Relaxed structures: F-43m BeSe(110) on P3221 SiO2(10-10)

4 cells of BeSe(110) on 3 of SiO2(10-10), with [001] along [0001]; the film is strained by +4.4% and +0.3% in the plane and −1.1% along its normal. The learned potential PET-MAD placed the film on the substrate, for up to three pairs of terminations. DFT then relaxed up to 6 Å on each side of the interface, with the rest of the substrate held and the rest of the film rigid, and the same atoms of each slab alone.

The interface (40 Be, 90 O, 40 Se and 45 Si atoms), relaxed in r2SCAN+rVV10:
215
Lattice="0 5.3827 0 -14.622 0 0 0 0 51.84" pbc="T T F"
O -10.149 4.505 6.546
O -5.275 4.505 6.546
O -0.401 4.505 6.546
Si -9.779 3.753 7.797
Si -4.905 3.753 7.797
Si -0.031 3.753 7.797
O -10.487 2.419 8.339
O -5.613 2.419 8.339
O -0.739 2.419 8.339
O -13.547 4.196 8.893
O -8.673 4.196 8.893
O -3.799 4.196 8.893
O -12.494 1.178 9.483
O -7.62 1.178 9.483
O -2.746 1.178 9.483
Si -11.027 1.794 9.729
Si -6.153 1.794 9.729
Si -1.279 1.794 9.729
Si -13.462 5.38 10.005
Si -8.588 5.38 10.005
Si -3.714 5.38 10.005
O -10.067 0.599 10.236
O -5.193 0.599 10.236
O -0.319 0.599 10.236
O -11.06 2.972 10.832
O -6.186 2.972 10.832
O -1.312 2.972 10.832
O -12.926 4.76 11.388
O -8.052 4.76 11.388
O -3.178 4.76 11.388
Si -12.003 3.579 11.992
Si -7.129 3.579 11.992
Si -2.255 3.579 11.992
O -12.946 2.396 12.556
O -8.072 2.396 12.556
O -3.198 2.396 12.556
O -11.078 4.193 13.156
O -6.204 4.193 13.156
O -1.33 4.193 13.156
O -10.093 1.19 13.725
O -5.219 1.19 13.725
O -0.345 1.19 13.725
Si -13.49 1.794 13.951
Si -8.616 1.794 13.951
Si -3.742 1.794 13.951
Si -11.053 0 14.251
Si -6.179 0 14.251
Si -1.305 0 14.251
O -12.53 0.604 14.477
O -7.656 0.604 14.477
O -2.782 0.604 14.477
O -13.515 2.984 15.045
O -8.641 2.984 15.045
O -3.767 2.984 15.045
O -10.51 4.779 15.643
O -5.636 4.779 15.643
O -0.762 4.779 15.643
Si -14.449 3.588 16.211
Si -9.575 3.588 16.211
Si -4.701 3.588 16.211
O -10.51 2.398 16.78
O -5.636 2.398 16.78
O -0.762 2.398 16.78
O -13.515 4.193 17.378
O -8.641 4.193 17.378
O -3.767 4.193 17.378
O -12.53 1.19 17.946
O -7.656 1.19 17.946
O -2.782 1.19 17.946
Si -11.053 1.794 18.172
Si -6.179 1.794 18.172
Si -1.305 1.794 18.172
Si -13.49 0 18.472
Si -8.616 0 18.472
Si -3.742 0 18.472
O -10.093 0.604 18.698
O -5.219 0.604 18.698
O -0.345 0.604 18.698
O -11.078 2.984 19.266
O -6.204 2.984 19.266
O -1.33 2.984 19.266
O -12.947 4.779 19.864
O -8.073 4.779 19.864
O -3.199 4.779 19.864
Si -12.012 3.588 20.432
Si -7.138 3.588 20.432
Si -2.264 3.588 20.432
O -12.947 2.398 21.001
O -8.073 2.398 21.001
O -3.199 2.398 21.001
O -11.078 4.193 21.599
O -6.204 4.193 21.599
O -1.33 4.193 21.599
O -10.093 1.19 22.167
O -5.219 1.19 22.167
O -0.345 1.19 22.167
Si -13.49 1.794 22.393
Si -8.616 1.794 22.393
Si -3.742 1.794 22.393
Si -11.046 0.009 22.681
Si -6.185 0.012 22.672
Si -1.291 5.372 22.707
O -12.529 0.592 22.9
O -7.666 0.597 22.915
O -2.768 0.609 22.926
O -8.64 2.987 23.469
O -3.803 2.956 23.511
O -13.58 2.886 23.606
O -5.603 4.813 24.044
O -0.728 4.74 24.086
O -10.406 4.855 24.056
Si -4.846 3.518 24.608
Si -9.621 3.567 24.6
Si -14.555 3.499 24.761
O -5.944 2.389 25.004
O -10.731 2.482 25.038
O -0.945 2.364 25.334
O -8.71 3.889 25.898
O -4.016 3.971 25.915
O -13.685 4.063 26.042
O -11.811 0.482 26.22
O -6.744 0.189 26.399
Si -10.682 1.624 26.407
Si -5.932 1.6 26.426
O -2.031 0.152 26.51
O -9.207 0.978 26.493
O -4.377 1.185 26.613
Si -1.155 1.525 26.731
Si -8.234 5.139 26.782
Si -3.578 5.203 26.842
Si -13.138 5.31 26.907
O -14.23 1.083 27.116
O -6.489 2.496 27.595
O -10.89 2.464 27.724
O -1.894 2.358 27.843
Be -10.394 3.199 28.897
Be -6.349 3.199 28.87
Se -8.352 4.491 28.993
Se -4.324 4.465 28.965
Se -12.155 4.713 29.039
Be -2.356 3.074 29.063
Se -0.93 4.695 29.297
Be -13.868 3.581 29.671
Be -8.268 0.635 30.739
Be -4.518 0.555 30.757
Se -10.123 1.948 30.795
Se -6.388 1.886 30.752
Be -11.956 0.693 30.877
Se -2.757 1.883 30.922
Be -0.992 0.568 31.016
Se -13.779 1.912 30.973
Be -6.424 3.242 32.585
Be -10.077 3.28 32.619
Se -11.909 4.628 32.622
Se -8.256 4.623 32.57
Se -4.617 4.603 32.6
Be -13.747 3.309 32.721
Be -2.804 3.266 32.66
Se -0.962 4.586 32.754
Be -11.919 0.582 34.443
Be -8.264 0.582 34.443
Be -4.608 0.582 34.443
Be -0.953 0.582 34.443
Se -13.747 1.922 34.443
Se -10.092 1.922 34.443
Se -6.436 1.922 34.443
Se -2.781 1.922 34.443
Be -13.747 3.273 36.245
Be -10.092 3.273 36.245
Be -6.436 3.273 36.245
Be -2.78 3.273 36.245
Se -11.919 4.613 36.245
Se -8.264 4.613 36.245
Se -4.608 4.613 36.245
Se -0.953 4.613 36.245
Be -11.919 0.582 38.047
Be -8.264 0.582 38.047
Be -4.608 0.582 38.047
Be -0.953 0.582 38.047
Se -13.747 1.922 38.047
Se -10.092 1.922 38.047
Se -6.436 1.922 38.047
Se -2.781 1.922 38.047
Be -13.747 3.273 39.849
Be -10.092 3.273 39.849
Be -6.436 3.273 39.849
Be -2.78 3.273 39.849
Se -11.919 4.613 39.849
Se -8.264 4.613 39.849
Se -4.608 4.613 39.849
Se -0.953 4.613 39.849
Be -11.917 0.585 41.628
Be -8.262 0.585 41.628
Be -4.606 0.585 41.628
Be -0.951 0.585 41.628
Se -13.746 1.93 41.643
Se -10.09 1.93 41.643
Se -6.435 1.93 41.643
Se -2.779 1.93 41.643
Se -11.916 4.603 43.442
Se -8.261 4.603 43.442
Se -4.605 4.603 43.442
Se -0.95 4.603 43.442
Be -13.743 3.268 43.486
Be -10.088 3.268 43.486
Be -6.432 3.268 43.486
Be -2.777 3.268 43.486
Be -11.917 0.954 44.767
Be -8.261 0.954 44.767
Be -4.606 0.954 44.767
Be -0.95 0.954 44.767
Se -13.744 1.976 45.305
Se -10.088 1.976 45.305
Se -6.433 1.976 45.305
Se -2.777 1.976 45.305

The strained slab of F-43m BeSe(110) alone (40 Be and 40 Se atoms), relaxed in r2SCAN+rVV10:
80
Lattice="0 5.3827 0 -14.622 0 0 0 0 30.24" pbc="T T F"
Se -11.92 4.65 6.955
Se -8.264 4.651 6.954
Se -4.609 4.65 6.955
Se -0.953 4.65 6.954
Be -13.748 3.622 7.483
Be -10.092 3.623 7.483
Be -6.437 3.622 7.483
Be -2.781 3.622 7.483
Be -11.92 0.569 8.768
Be -8.265 0.569 8.768
Be -4.609 0.569 8.768
Be -0.954 0.569 8.768
Se -13.748 1.901 8.817
Se -10.092 1.901 8.817
Se -6.437 1.901 8.817
Se -2.781 1.901 8.817
Be -13.748 3.267 10.636
Be -10.092 3.268 10.636
Be -6.437 3.267 10.636
Be -2.781 3.267 10.636
Se -11.92 4.614 10.619
Se -8.265 4.614 10.619
Se -4.609 4.614 10.619
Se -0.954 4.614 10.619
Be -11.921 0.571 12.418
Be -8.265 0.571 12.418
Be -4.609 0.571 12.418
Be -0.954 0.571 12.418
Se -13.748 1.911 12.418
Se -10.093 1.911 12.418
Se -6.437 1.911 12.418
Se -2.782 1.911 12.418
Be -13.748 3.262 14.22
Be -10.093 3.262 14.22
Be -6.437 3.262 14.22
Be -2.782 3.262 14.22
Se -11.921 4.602 14.22
Se -8.265 4.602 14.22
Se -4.609 4.602 14.22
Se -0.954 4.602 14.22
Be -11.921 0.571 16.022
Be -8.265 0.571 16.022
Be -4.609 0.571 16.022
Be -0.954 0.571 16.022
Se -13.748 1.911 16.022
Se -10.093 1.911 16.022
Se -6.437 1.911 16.022
Se -2.782 1.911 16.022
Be -13.748 3.262 17.824
Be -10.093 3.262 17.824
Be -6.437 3.262 17.824
Be -2.782 3.262 17.824
Se -11.921 4.602 17.824
Se -8.265 4.602 17.824
Se -4.609 4.602 17.824
Se -0.954 4.602 17.824
Be -11.918 0.574 19.603
Be -8.263 0.574 19.603
Be -4.607 0.574 19.603
Be -0.952 0.574 19.603
Se -13.747 1.919 19.618
Se -10.091 1.919 19.618
Se -6.436 1.919 19.618
Se -2.78 1.919 19.618
Se -11.917 4.592 21.417
Se -8.262 4.592 21.417
Se -4.606 4.592 21.417
Se -0.951 4.592 21.417
Be -13.744 3.257 21.461
Be -10.089 3.257 21.461
Be -6.433 3.257 21.461
Be -2.778 3.257 21.461
Be -11.918 0.942 22.743
Be -8.262 0.942 22.743
Be -4.607 0.942 22.743
Be -0.951 0.942 22.743
Se -13.745 1.965 23.28
Se -10.09 1.965 23.28
Se -6.434 1.965 23.28
Se -2.779 1.965 23.28

The interface (40 Be, 90 O, 40 Se and 45 Si atoms), relaxed in r2SCAN+rVV10:
215
Lattice="0 5.3827 0 -14.622 0 0 0 0 51.2" pbc="T T F"
O -13.638 3.945 6.557
O -8.764 3.945 6.557
O -3.89 3.945 6.557
O -11.87 0.761 6.795
O -6.996 0.761 6.795
O -2.122 0.761 6.795
Si -13.154 5.165 7.346
Si -8.28 5.165 7.346
Si -3.406 5.165 7.346
Si -10.784 1.584 7.564
Si -5.91 1.584 7.564
Si -1.036 1.584 7.564
O -14.216 1.032 7.652
O -9.342 1.032 7.652
O -4.468 1.032 7.652
O -11.064 2.802 8.508
O -6.19 2.802 8.508
O -1.316 2.802 8.508
O -12.652 4.863 8.91
O -7.778 4.863 8.91
O -2.904 4.863 8.91
Si -11.986 3.586 9.605
Si -7.112 3.586 9.605
Si -2.238 3.586 9.605
O -12.996 2.469 10.18
O -8.122 2.469 10.18
O -3.248 2.469 10.18
O -11.05 4.16 10.792
O -6.176 4.16 10.792
O -1.302 4.16 10.792
O -10.09 1.18 11.315
O -5.216 1.18 11.315
O -0.342 1.18 11.315
Si -13.493 1.802 11.56
Si -8.619 1.802 11.56
Si -3.745 1.802 11.56
Si -11.053 0 11.861
Si -6.179 0 11.861
Si -1.305 0 11.861
O -12.53 0.604 12.087
O -7.656 0.604 12.087
O -2.782 0.604 12.087
O -13.515 2.984 12.655
O -8.641 2.984 12.655
O -3.767 2.984 12.655
O -10.51 4.779 13.253
O -5.636 4.779 13.253
O -0.762 4.779 13.253
Si -14.449 3.588 13.821
Si -9.575 3.588 13.821
Si -4.701 3.588 13.821
O -10.51 2.398 14.389
O -5.636 2.398 14.389
O -0.762 2.398 14.389
O -13.515 4.193 14.987
O -8.641 4.193 14.987
O -3.767 4.193 14.987
O -12.53 1.19 15.556
O -7.656 1.19 15.556
O -2.782 1.19 15.556
Si -11.053 1.794 15.782
Si -6.179 1.794 15.782
Si -1.305 1.794 15.782
Si -13.49 0 16.082
Si -8.616 0 16.082
Si -3.742 0 16.082
O -10.093 0.604 16.308
O -5.219 0.604 16.308
O -0.345 0.604 16.308
O -11.078 2.984 16.876
O -6.204 2.984 16.876
O -1.33 2.984 16.876
O -12.947 4.779 17.474
O -8.073 4.779 17.474
O -3.199 4.779 17.474
Si -12.012 3.588 18.042
Si -7.138 3.588 18.042
Si -2.264 3.588 18.042
O -12.947 2.398 18.61
O -8.073 2.398 18.61
O -3.199 2.398 18.61
O -11.078 4.193 19.208
O -6.204 4.193 19.208
O -1.33 4.193 19.208
O -10.093 1.19 19.777
O -5.219 1.19 19.777
O -0.345 1.19 19.777
Si -13.49 1.794 20.003
Si -8.616 1.794 20.003
Si -3.742 1.794 20.003
Si -11.053 0 20.303
Si -6.179 0 20.303
Si -1.305 0 20.303
O -12.53 0.604 20.529
O -7.656 0.604 20.529
O -2.782 0.604 20.529
O -13.515 2.984 21.097
O -8.641 2.984 21.097
O -3.767 2.984 21.097
O -10.496 4.805 21.697
O -5.648 4.798 21.697
O -0.755 4.752 21.692
Si -14.313 3.703 22.333
Si -9.499 3.666 22.257
Si -4.618 3.694 22.253
O -10.375 2.481 22.903
O -5.468 2.567 23.023
O -3.554 4.457 23.182
O -0.485 2.654 23.309
O -8.439 4.33 23.271
O -13.28 4.524 23.269
O -7.448 1.252 24.14
O -2.458 1.198 24.27
O -12.297 1.399 24.274
Si -10.762 1.889 24.345
Si -5.981 1.877 24.378
Si -8.423 0.007 24.481
Si -3.549 0.03 24.469
Si -13.159 0.068 24.596
Si -1.008 1.841 24.611
O -9.9 0.583 24.719
O -4.992 0.667 24.766
O -0.009 0.634 25.009
O -10.462 3.06 25.42
O -5.969 2.984 25.564
O -3.261 4.442 25.714
O -12.502 4.577 25.777
O -7.98 4.618 25.812
O -1.243 2.801 25.936
Si -7.12 3.508 26.589
Si -11.468 3.603 26.582
Si -2.597 3.348 26.656
O -7.896 2.239 27.147
O -3.511 2.158 27.176
O -12.111 2.322 27.268
Be -8.016 1.189 28.192
Be -4.004 1.241 28.236
Se -10.288 4.955 28.16
Be -12.077 1.236 28.322
Se -6.338 4.914 28.286
Se -2.6 4.831 28.533
Se -13.71 5.033 28.452
Be -0.808 0.621 28.939
Be -6.454 3.608 30.131
Be -10.144 3.67 30.066
Se -4.588 2.233 30.17
Se -8.279 2.279 30.157
Be -13.648 3.716 30.209
Se -11.902 2.328 30.276
Se -0.914 2.314 30.255
Be -2.782 3.533 30.338
Se -10.066 4.978 31.945
Be -11.878 0.946 32.002
Be -8.264 0.941 31.962
Be -4.613 0.901 31.993
Be -0.905 0.917 32.041
Se -13.718 4.99 32.047
Se -6.426 4.956 31.956
Se -2.764 4.979 32.026
Se -11.9 2.282 33.793
Se -8.244 2.282 33.793
Se -4.589 2.282 33.793
Se -0.933 2.282 33.793
Be -13.727 3.621 33.793
Be -10.072 3.621 33.793
Be -6.416 3.621 33.793
Be -2.761 3.621 33.793
Be -11.899 0.93 35.594
Be -8.244 0.93 35.594
Be -4.589 0.93 35.594
Be -0.933 0.93 35.594
Se -13.727 4.973 35.594
Se -10.072 4.973 35.594
Se -6.416 4.973 35.594
Se -2.761 4.973 35.594
Se -11.9 2.282 37.396
Se -8.244 2.282 37.396
Se -4.589 2.282 37.396
Se -0.933 2.282 37.396
Be -13.727 3.621 37.396
Be -10.072 3.621 37.396
Be -6.416 3.621 37.396
Be -2.761 3.621 37.396
Be -11.899 0.93 39.198
Be -8.244 0.93 39.198
Be -4.589 0.93 39.198
Be -0.933 0.93 39.198
Se -13.727 4.973 39.198
Se -10.072 4.973 39.198
Se -6.416 4.973 39.198
Se -2.761 4.973 39.198
Se -11.898 2.273 40.993
Se -8.243 2.273 40.993
Se -4.587 2.273 40.993
Se -0.932 2.273 40.993
Be -13.725 3.619 40.977
Be -10.07 3.619 40.977
Be -6.414 3.619 40.977
Be -2.759 3.619 40.977
Be -11.896 0.935 42.835
Be -8.24 0.935 42.835
Be -4.585 0.935 42.835
Be -0.929 0.935 42.835
Se -13.724 4.983 42.791
Se -10.069 4.983 42.791
Se -6.413 4.983 42.791
Se -2.758 4.983 42.791
Be -13.725 3.25 44.117
Be -10.069 3.25 44.117
Be -6.414 3.25 44.117
Be -2.758 3.25 44.117
Se -11.897 2.227 44.654
Se -8.241 2.227 44.654
Se -4.586 2.227 44.654
Se -0.93 2.227 44.654
